Relaxed structures: LiGeBiTe3

In LiGeBiTe3, every Te atom was replaced by S or Se. Each began in the structure of LiGeBiTe3, and the atoms and the lattice relaxed within its symmetry.

LiGeBiTe3 (P3m1), relaxed in PBEsol (our DFT code):
{"group": "P3m1", "cell": {"a": 4.27, "c": 10.524}, "sites": [["Bi", "1b", "1/3", "2/3", 0.3343], ["Ge", "1c", "2/3", "1/3", 0.6905], ["Li", "1a", 0, 0, 0.9969], ["Te", "1a", 0, 0, 0.5142], ["Te", "1b", "1/3", "2/3", 0.833], ["Te", "1c", "2/3", "1/3", 0.152]]}

LiGeBiTe3 (P3m1), relaxed in LDA (VASP):
{"group": "P3m1", "cell": {"a": 4.245, "c": 10.43}, "sites": [["Bi", "1b", "1/3", "2/3", 0.3336], ["Ge", "1c", "2/3", "1/3", 0.6909], ["Li", "1a", 0, 0, 0.9964], ["Te", "1a", 0, 0, 0.5152], ["Te", "1b", "1/3", "2/3", 0.835], ["Te", "1c", "2/3", "1/3", 0.1497]]}

LiGeBiTe3 (P3m1), relaxed in GAM (VASP):
{"group": "P3m1", "cell": {"a": 4.467, "c": 11.727}, "sites": [["Bi", "1b", "1/3", "2/3", 0.3277], ["Ge", "1c", "2/3", "1/3", 0.7016], ["Li", "1a", 0, 0, 0.0407], ["Te", "1a", 0, 0, 0.4795], ["Te", "1b", "1/3", "2/3", 0.8203], ["Te", "1c", "2/3", "1/3", 0.1512]]}

LiGeBiTe3 (P3m1), relaxed in MS2 (GPAW):
{"group": "P3m1", "cell": {"a": 4.259, "c": 10.555}, "sites": [["Bi", "1b", "1/3", "2/3", 0.3356], ["Ge", "1c", "2/3", "1/3", 0.6889], ["Li", "1a", 0, 0, 0.9981], ["Te", "1a", 0, 0, 0.5146], ["Te", "1b", "1/3", "2/3", 0.8301], ["Te", "1c", "2/3", "1/3", 0.1537]]}

LiGeBiTe3 (P3m1), relaxed in rev-vdW-DF2 (CP2K):
{"group": "P3m1", "cell": {"a": 4.368, "c": 10.771}, "sites": [["Bi", "1b", "1/3", "2/3", 0.3322], ["Ge", "1c", "2/3", "1/3", 0.6933], ["Li", "1a", 0, 0, 0.0008], ["Te", "1a", 0, 0, 0.5092], ["Te", "1b", "1/3", "2/3", 0.8354], ["Te", "1c", "2/3", "1/3", 0.1501]]}

LiGeBiS3 (P3m1), relaxed in PBEsol (our DFT code):
{"group": "P3m1", "cell": {"a": 3.869, "c": 9.457}, "sites": [["Bi", "1b", "1/3", "2/3", 0.3308], ["Ge", "1c", "2/3", "1/3", 0.698], ["Li", "1a", 0, 0, 0.9963], ["S", "1a", 0, 0, 0.5088], ["S", "1b", "1/3", "2/3", 0.8355], ["S", "1c", "2/3", "1/3", 0.1514]]}

LiGeBiS3 (P3m1), relaxed in r2SCAN (our DFT code):
{"group": "P3m1", "cell": {"a": 3.906, "c": 9.678}, "sites": [["Bi", "1b", "1/3", "2/3", 0.3297], ["Ge", "1c", "2/3", "1/3", 0.7011], ["Li", "1a", 0, 0, 0.006], ["S", "1a", 0, 0, 0.4998], ["S", "1b", "1/3", "2/3", 0.8324], ["S", "1c", "2/3", "1/3", 0.1519]]}

LiGeBiS3 (P3m1), relaxed in GAM (VASP):
{"group": "P3m1", "cell": {"a": 3.992, "c": 10.231}, "sites": [["Bi", "1b", "1/3", "2/3", 0.3252], ["Ge", "1c", "2/3", "1/3", 0.7096], ["Li", "1a", 0, 0, 0.0287], ["S", "1a", 0, 0, 0.4788], ["S", "1b", "1/3", "2/3", 0.8281], ["S", "1c", "2/3", "1/3", 0.1506]]}

LiGeBiS3 (P3m1), relaxed in MS2 (GPAW):
{"group": "P3m1", "cell": {"a": 3.884, "c": 9.571}, "sites": [["Bi", "1b", "1/3", "2/3", 0.3302], ["Ge", "1c", "2/3", "1/3", 0.699], ["Li", "1a", 0, 0, 0.999], ["S", "1a", 0, 0, 0.5052], ["S", "1b", "1/3", "2/3", 0.8353], ["S", "1c", "2/3", "1/3", 0.1522]]}

LiGeBiSe3 (P3m1), relaxed in PBEsol (our DFT code):
{"group": "P3m1", "cell": {"a": 4.019, "c": 9.86}, "sites": [["Bi", "1b", "1/3", "2/3", 0.3316], ["Ge", "1c", "2/3", "1/3", 0.6954], ["Li", "1a", 0, 0, 0.9969], ["Se", "1a", 0, 0, 0.5105], ["Se", "1b", "1/3", "2/3", 0.8359], ["Se", "1c", "2/3", "1/3", 0.1505]]}

LiGeBiSe3 (P3m1), relaxed in r2SCAN (our DFT code):
{"group": "P3m1", "cell": {"a": 4.059, "c": 10.104}, "sites": [["Bi", "1b", "1/3", "2/3", 0.3306], ["Ge", "1c", "2/3", "1/3", 0.6982], ["Li", "1a", 0, 0, 0.0072], ["Se", "1a", 0, 0, 0.5016], ["Se", "1b", "1/3", "2/3", 0.8318], ["Se", "1c", "2/3", "1/3", 0.1515]]}

LiGeBiSe3 (P3m1), relaxed in LDA (VASP):
{"group": "P3m1", "cell": {"a": 3.993, "c": 9.751}, "sites": [["Bi", "1b", "1/3", "2/3", 0.3309], ["Ge", "1c", "2/3", "1/3", 0.6958], ["Li", "1a", 0, 0, 0.996], ["Se", "1a", 0, 0, 0.5121], ["Se", "1b", "1/3", "2/3", 0.8383], ["Se", "1c", "2/3", "1/3", 0.1478]]}

LiGeBiSe3 (P3m1), relaxed in GAM (VASP):
{"group": "P3m1", "cell": {"a": 4.182, "c": 10.841}, "sites": [["Bi", "1b", "1/3", "2/3", 0.3259], ["Ge", "1c", "2/3", "1/3", 0.7064], ["Li", "1a", 0, 0, 0.0338], ["Se", "1a", 0, 0, 0.4794], ["Se", "1b", "1/3", "2/3", 0.8258], ["Se", "1c", "2/3", "1/3", 0.1495]]}

LiGeBiSe3 (P3m1), relaxed in MS2 (GPAW):
{"group": "P3m1", "cell": {"a": 4.023, "c": 9.95}, "sites": [["Bi", "1b", "1/3", "2/3", 0.3318], ["Ge", "1c", "2/3", "1/3", 0.6954], ["Li", "1a", 0, 0, 0.9993], ["Se", "1a", 0, 0, 0.5084], ["Se", "1b", "1/3", "2/3", 0.8342], ["Se", "1c", "2/3", "1/3", 0.1518]]}

LiGeBiSe3 (P3m1), relaxed in rev-vdW-DF2 (CP2K):
{"group": "P3m1", "cell": {"a": 4.099, "c": 10.067}, "sites": [["Bi", "1b", "1/3", "2/3", 0.3298], ["Ge", "1c", "2/3", "1/3", 0.6979], ["Li", "1a", 0, 0, 0.0005], ["Se", "1a", 0, 0, 0.5058], ["Se", "1b", "1/3", "2/3", 0.8382], ["Se", "1c", "2/3", "1/3", 0.1487]]}
